Relaxed structures: amorphous In69Zn17Ga14 oxide

A learned potential made each cell by melting and quenching, and DFT then relaxed it at 0 K.

A cell of the glass, with its volume free (Ga6In28O58Zn7), relaxed in r2SCAN+rVV10:
99
Lattice="10.9375 0 0 0 10.9375 0 0 0 10.9375" pbc="T T T"
O 1.729 2.561 0.232
Zn 10.239 6.607 0.411
O 10.322 8.619 0.369
O 1.588 10.537 0.382
O 4.355 0.666 0.481
In 6.869 5.562 0.548
O 4.764 8.829 0.606
O 7.544 10.414 0.593
In 3.463 7.079 0.782
Ga 1.404 4.295 1.003
In 5.016 2.552 1.1
O 9.542 1.464 1.478
In 0.686 1.276 1.715
Zn 0.761 9.104 1.664
O 5.236 6.341 1.75
In 8.823 9.452 1.807
In 3.502 10.137 1.811
O 2.507 5.501 1.911
O 6.667 1.625 1.969
O 7.852 7.58 2.048
O 7.967 4.798 2.158
Zn 6.006 8.163 2.249
O 2.357 8.266 2.21
O 0.585 3.339 2.362
O 10.476 6.55 2.399
In 8.254 2.778 2.64
O 10.549 10.149 2.828
O 2.222 0.452 2.868
O 4.319 3.261 2.903
Ga 8.765 6.225 3.07
In 4.266 5.278 3.241
O 5.079 9.645 3.178
In 1.307 6.773 3.573
In 6.244 0.442 3.67
O 7.989 10.094 3.814
Ga 0.268 3.506 4.135
O 9.415 3.233 4.239
O 3.31 6.75 4.399
O 6.998 2.22 4.588
O 6.253 7.691 4.622
Zn 4.41 8.375 4.692
O 4.477 0.946 4.762
O 0.726 5.152 4.791
In 2.41 0.603 4.908
O 5.549 4.925 4.887
O 8.618 6.187 4.899
In 10.037 10.146 4.872
In 5.019 2.944 5.087
O 0.301 8.023 5.051
O 1.073 2.223 5.165
Ga 7.27 9.049 5.211
O 3.407 9.528 5.838
In 8.465 2.668 6.015
In 6.779 6.072 6.033
O 0.814 10.541 5.956
O 3.306 4.005 6.215
Zn 3.761 5.914 6.236
O 8.831 8.942 6.243
O 6.491 10.368 6.266
O 9.269 0.732 6.373
In 9.858 7.069 6.372
In 1.686 8.636 6.59
In 1.138 4.664 6.75
In 4.618 0.068 6.922
O 5.135 6.982 7.049
O 2.749 1.109 7.074
In 0.375 1.442 7.079
O 5.193 2.189 7.079
O 10.192 3.323 7.058
O 2.17 6.608 7.118
O 7.42 3.889 7.493
O 8.116 6.539 7.582
Ga 3.329 2.801 7.665
In 8.035 10.486 7.758
O 10.678 5.856 7.871
O 1.633 3.398 8.282
O 0.545 8.464 8.321
In 9.137 4.616 8.587
In 6.109 2.883 8.832
In 4.611 7.902 8.799
O 6.908 8.98 8.896
O 4.263 10.099 8.858
O 0.901 0.86 9.049
Zn 1.247 6.635 9.004
O 6.884 0.964 9.213
Ga 7.531 7.272 9.165
O 9.374 10.784 9.266
O 4.054 2.572 9.42
Zn 0.409 2.851 9.693
In 0.194 9.878 9.732
O 2.918 7.243 9.797
In 2.812 0.925 9.933
O 9.445 3.02 9.908
O 5.951 6.605 9.881
O 8.615 6.142 10.257
In 5.856 10.295 10.361
In 8.527 1.209 10.607
O 0.642 5.374 10.626
O 6.296 3.646 10.801

A cell of the glass, with its volume free (Ga6In28O58Zn7), relaxed in r2SCAN+rVV10:
99
Lattice="10.9033 0 0 0 10.9033 0 0 0 10.9033" pbc="T T T"
In 1.481 10.553 0.029
O 9.289 6.347 0.195
O 6.375 10.856 0.251
O 8.924 1.159 0.612
In 0.444 6.307 0.719
O 1.172 1.659 0.951
In 8.033 4.919 0.97
O 6.74 3.169 1.224
O 2.492 6.328 1.191
O 0.246 9.441 1.233
In 9.134 10.006 1.245
O 6.107 5.841 1.341
Zn 6.637 7.802 1.341
Ga 5.098 4.127 1.499
O 3.935 2.659 1.613
O 9.574 3.589 1.728
O 3.337 10.471 1.929
O 8.218 8.399 2.266
In 8.225 2.011 2.477
In 2.508 1.642 2.66
O 0.165 6.138 2.796
Zn 1.241 9.39 2.842
O 8.033 5.561 3.047
O 8.618 0.012 3.172
In 2.57 5.858 3.209
O 5.71 7.84 3.21
O 4.619 4.896 3.321
In 10.614 4.147 3.43
Ga 6.222 6.024 3.42
O 2.474 7.998 3.454
In 4.175 9.256 3.49
O 1.733 3.691 3.661
In 9.36 7.157 3.661
O 1.293 0.374 3.841
O 6.739 2.617 3.807
Zn 7.298 9.312 3.861
O 9.555 2.456 4.241
O 10.694 8.908 4.223
O 5.786 10.443 4.305
O 3.773 1.722 4.393
In 10.227 0.363 4.487
Ga 5.614 1.331 4.548
O 9.665 5.227 5.044
Zn 5.043 3.952 5.139
In 8.014 3.71 5.184
O 6.55 5.284 5.242
O 8.034 7.971 5.163
O 3.029 9.776 5.229
O 2.083 6.01 5.266
Ga 2.594 0.677 5.428
In 1.398 8.1 5.403
In 1.961 3.806 5.82
O 5.888 2.255 6.138
O 1.332 1.812 6.237
O 5.018 7.613 6.375
O 9.545 10.803 6.351
Zn 9.173 8.926 6.479
O 3.844 4.385 6.553
Ga 10.315 5.838 6.642
Zn 3.514 6.406 6.715
In 6.891 6.84 6.731
O 10.648 7.639 6.741
O 3.538 0.573 7.128
O 8.505 3.132 7.105
In 4.079 9.334 7.056
O 0.615 4.603 7.201
O 2.425 8.111 7.228
In 5.506 1.155 7.821
In 9.35 1.329 7.795
O 8.977 5.827 7.924
O 7.882 8.305 7.946
O 6.422 5.268 8.185
In 1.834 1.248 8.299
Ga 7.996 4.324 8.419
O 7.556 0.71 8.638
In 4.613 4.304 8.626
O 5.233 10.089 8.59
O 2.64 3.238 8.761
O 3.364 6.079 8.757
Zn 1.561 8.52 8.872
O 0.873 10.334 8.914
O 10.842 2.032 8.979
In 1.502 5.082 8.962
O 5.509 2.555 9.29
In 9.381 7.419 9.294
In 7.07 9.611 9.44
O 0.56 6.969 9.558
O 8.433 3.592 10.039
O 3.092 0.829 10.118
O 8.891 9.184 10.276
O 2.872 8.798 10.397
In 7.077 1.842 10.485
In 3.942 6.865 10.687
O 5.582 8.237 10.733
In 2.801 2.895 10.821
O 0.92 4.303 10.815
O 4.249 4.634 10.776
In 10.384 2.681 10.893
In 4.422 10.204 10.873

A cell of the glass, with its volume free (Ga6In28O58Zn7), relaxed in r2SCAN+rVV10:
99
Lattice="10.8745 0 0 0 10.8745 0 0 0 10.8745" pbc="T T T"
O 7.937 6.623 0.164
Ga 4.912 8.087 0.186
O 6.388 9.131 0.347
O 9.923 4.59 0.472
In 3.955 5.159 0.459
Zn 4.233 1.646 0.709
O 2.317 2.002 0.834
In 7.941 4.804 1.131
In 0.517 5.925 1.085
In 8.275 8.451 1.121
O 0.551 10.121 1.106
In 7.506 1.496 1.215
In 0.395 1.346 1.387
O 4.741 6.752 1.488
O 1.969 7.6 1.625
O 9.477 2.081 2.089
O 4.09 9.261 2.105
O 10.192 7.714 2.164
O 7.027 3.178 2.375
O 3.765 4.221 2.353
O 4.733 1.299 2.524
Zn 2.162 3.239 2.546
Ga 0.767 8.84 2.459
O 7.691 10.585 2.474
O 0.802 4.644 2.745
Ga 3.672 7.545 2.816
O 7.528 7.902 2.998
O 8.407 5.355 3.154
In 5.966 9.379 3.171
In 3.242 0.053 3.269
O 1.588 1.468 3.284
In 5.152 3.106 3.438
In 9.13 3.336 3.8
Ga 6.746 6.25 3.873
O 1.576 9.67 3.866
O 5.268 7.425 4.025
In 9.359 7.316 4.083
Ga 8.513 10.842 4.12
O 2.72 7.025 4.321
O 5.685 4.833 4.523
In 1.243 5.378 4.635
O 4.673 10.174 4.566
O 9.632 1.327 4.771
O 9.378 9.343 4.772
Zn 0.644 0.662 4.855
O 0.191 7.08 5.219
Zn 4.243 6.067 5.326
O 7.208 0.144 5.41
O 10.43 4.237 5.368
O 7.881 6.528 5.412
O 4.792 2.162 5.49
O 2.937 4.57 5.455
O 7.868 3.363 5.607
In 1.865 8.405 5.688
Zn 6.06 3.652 6.06
O 1.553 1.732 6.272
O 0.696 10.016 6.339
In 5.297 0.128 6.351
Ga 9.832 9.464 6.605
In 8.263 1.507 6.678
In 8.887 4.973 6.74
In 3.287 3.035 6.777
Zn 0.287 3.073 6.836
O 5.124 6.848 6.891
In 7.079 7.709 6.949
O 3.47 9.803 6.871
O 9.13 8.005 7.42
O 2.222 7.331 7.535
In 2.042 0.195 7.682
O 9.417 2.927 7.714
O 5.176 3.9 7.732
O 9.243 10.842 7.671
O 6.49 1.14 7.9
O 6.07 9.266 7.948
O 1.682 3.928 8.017
O 7.545 5.946 8.134
In 4.076 8.199 8.14
O 3.327 1.652 8.468
O 10.147 5.358 8.453
Zn 5.663 5.613 8.454
In 1.294 5.9 8.683
O 1.039 10.113 9.168
In 5.864 2.596 9.275
In 9.148 7.031 9.346
In 6.929 10.39 9.54
In 10.073 10.823 9.607
In 9.52 3.391 9.717
In 2.168 2.891 9.819
O 4.674 6.608 9.751
O 0.155 1.933 10.107
O 3.644 9.035 10.055
O 8.894 9.088 10.092
O 0.37 7.224 10.169
O 8.415 0.89 10.317
O 7.483 3.525 10.339
O 4.305 3.359 10.432
O 1.977 5.004 10.59
In 1.68 8.817 10.612
O 5.833 1.014 10.726

A cell of the glass, with its volume free (Ga6In28O58Zn7), relaxed in r2SCAN+rVV10:
99
Lattice="10.8418 0 0 0 10.8418 0 0 0 10.8418" pbc="T T T"
O 0.52 4.206 0.102
O 2.198 1.713 0.237
O 4.774 2.382 0.377
Zn 1.591 5.938 0.442
O 4.903 10.361 0.448
O 2.193 9.755 0.535
O 7.421 2.013 0.594
O 6.969 8.268 0.844
O 5.561 5.374 0.877
Zn 9.675 4.828 1.075
In 8.802 0.419 1.233
O 9.858 9.447 1.36
O 9.249 6.715 1.468
O 4.176 8.052 1.494
In 0.855 2.644 1.59
In 3.692 1.004 1.668
In 6.075 3.339 1.703
In 7.239 6.333 1.689
Ga 5.658 9.177 1.726
O 2.678 5.025 1.876
O 1.017 7.138 1.99
O 7.914 4.305 2.22
In 2.275 8.797 2.368
O 10.387 1.319 2.619
In 4.248 6.168 2.623
O 10.63 4.134 2.752
In 10.159 8.041 2.942
O 2.372 2.101 3.04
O 5.208 1.8 3.104
O 3.383 10.412 3.23
O 8.076 0.908 3.315
O 5.122 4.397 3.43
In 1.279 5.434 3.418
O 6.171 6.859 3.41
O 6.076 9.741 3.428
In 9.026 2.993 3.555
O 0.822 9.407 3.796
Ga 6.382 0.7 3.962
O 3.246 7.616 4.04
In 9.916 0.059 4.32
Zn 2.068 0.53 4.377
In 3.77 3.077 4.403
Zn 7.131 8.201 4.538
O 8.974 8.906 4.479
Zn 4.422 9.245 4.524
O 0.154 6.75 4.621
O 2.462 4.667 4.895
In 6.384 5.12 4.998
O 7.642 3.516 5.078
O 9.876 2.131 5.285
In 1.722 8.207 5.423
O 7.606 6.641 5.674
O 0.6 0.157 5.781
O 6.359 0.953 5.785
O 2.717 1.84 5.855
O 5.912 8.878 5.999
In 9.564 6.94 6.104
O 3.253 9.672 6.1
O 4.868 4.127 6.198
In 8.166 2.212 6.617
In 0.65 2.299 6.648
Ga 6.828 10.328 6.806
O 8.622 10.799 6.848
In 3.013 4.96 6.898
O 0.233 8.247 6.946
O 2.886 7.068 7.132
In 3.118 0.465 7.462
O 1.232 4.115 7.485
In 4.507 8.492 7.548
In 10.492 10.243 7.51
O 9.345 5.572 7.606
O 9.763 2.695 8.025
Zn 5.438 3.448 7.981
O 1.173 0.835 8.254
O 7 2.294 8.445
O 5.971 10.067 8.403
O 6.227 5.32 8.52
O 4.326 1.648 8.618
In 1.511 7.837 8.706
Ga 7.937 5.835 8.772
O 3.017 9.457 8.803
O 3.713 4.374 8.898
In 10.703 4.624 8.935
O 8.157 7.658 9.245
O 0.006 9.388 9.392
O 5.207 7.947 9.536
In 8.643 2.544 9.801
O 0.213 6.619 9.787
Ga 6.865 8.899 9.822
In 5.953 0.963 9.932
Zn 3.305 2.805 9.927
In 4.716 5.901 9.9
O 8.724 4.673 10.097
O 2.876 7.027 10.192
In 0.949 0.212 10.295
O 7.7 10.499 10.32
Ga 3.664 8.842 10.546
In 9.711 8.06 10.642
O 10.172 1.459 10.793

A cell of the glass, with its volume free (Ga5In29O58Zn7), relaxed in r2SCAN+rVV10:
99
Lattice="10.9052 0 0 0 10.9052 0 0 0 10.9052" pbc="T T T"
In 8.933 7.417 0.225
In 6.253 4.887 0.313
O 5.099 0.961 0.45
O 1.78 3.002 0.461
In 3.142 10.744 0.461
In 0.581 4.818 0.602
O 2.544 5.835 0.701
Zn 10.438 10.146 0.736
In 8.87 1.948 0.832
O 0.039 6.889 0.919
O 7.635 0.269 1.236
O 8.077 5.843 1.417
O 3.516 8.728 1.359
O 10.358 0.817 1.77
In 3.437 3.172 1.826
Zn 0.908 1.984 1.962
O 5.345 5.686 1.974
O 6.665 8.768 1.971
O 9.405 8.847 1.974
O 2.69 1.135 2.148
Zn 6.181 1.427 2.146
In 3.505 6.677 2.414
O 0.205 3.942 2.526
Ga 7.968 9.899 2.624
Zn 4.853 9.307 2.701
O 8.123 2.505 2.764
In 9.061 4.432 2.892
In 6.824 6.881 2.909
In 10.835 7.734 2.985
O 5.085 2.691 3.099
O 3.184 4.689 3.337
O 5.574 0.001 3.396
O 1.782 7.068 3.495
O 4.86 7.661 3.811
O 7.223 4.974 4.002
O 9.992 6.057 3.988
In 5.121 4.456 4.267
In 1.181 5.238 4.301
O 8.372 10.449 4.31
In 8.693 1.59 4.594
In 4.521 1.141 4.72
O 10.882 8.984 4.701
O 7.541 7.616 4.789
O 9.575 3.562 5.063
O 1.566 3.493 5.275
In 1.024 10.509 5.517
O 2.842 0.39 5.574
In 8.506 5.384 5.607
In 9.043 8.74 5.643
O 10.467 1.087 5.768
O 4.503 2.995 5.809
In 5.619 7.777 5.764
O 5.258 5.713 5.96
Ga 0.099 2.854 6.219
O 1.298 6.019 6.443
O 7.794 1.641 6.502
O 5.248 0.174 6.591
Ga 2.841 3.278 6.658
O 9.344 6.832 6.846
O 4.14 8.472 7.049
O 1.559 2.19 7.425
O 7.62 4.628 7.427
In 2.38 7.481 7.379
O 1.682 9.664 7.384
O 9.503 9.792 7.377
O 6.815 8.101 7.536
Ga 6.433 1.076 7.586
In 5.524 4.413 7.6
In 3.557 10.609 7.711
In 9.342 1 7.761
O 10.055 3.136 7.869
O 3.515 4.279 8.045
In 10.832 5.918 8.096
Zn 7.736 6.524 8.209
O 5.683 2.466 8.525
Zn 8.084 9.225 8.671
O 7.442 0.229 8.935
O 0.81 7.618 8.923
In 0.236 9.645 8.897
In 5.229 7.837 9.048
In 8.63 3.907 9.226
O 6.012 5.773 9.311
O 3.343 7.016 9.286
O 10.646 0.763 9.354
In 1 2.495 9.416
O 1.08 4.735 9.399
O 3.044 1.135 9.479
O 9.127 5.963 9.503
O 4.57 9.801 9.585
Zn 3.102 5.057 9.778
Ga 4.571 2.139 9.945
O 7.025 8.304 10.201
O 9.515 9.188 10.158
O 7.368 3.179 10.737
O 10.073 3.294 10.699
In 6.389 10.259 10.698
In 1.933 7.691 10.807
O 1.342 9.724 10.834
O 4.414 3.737 10.886
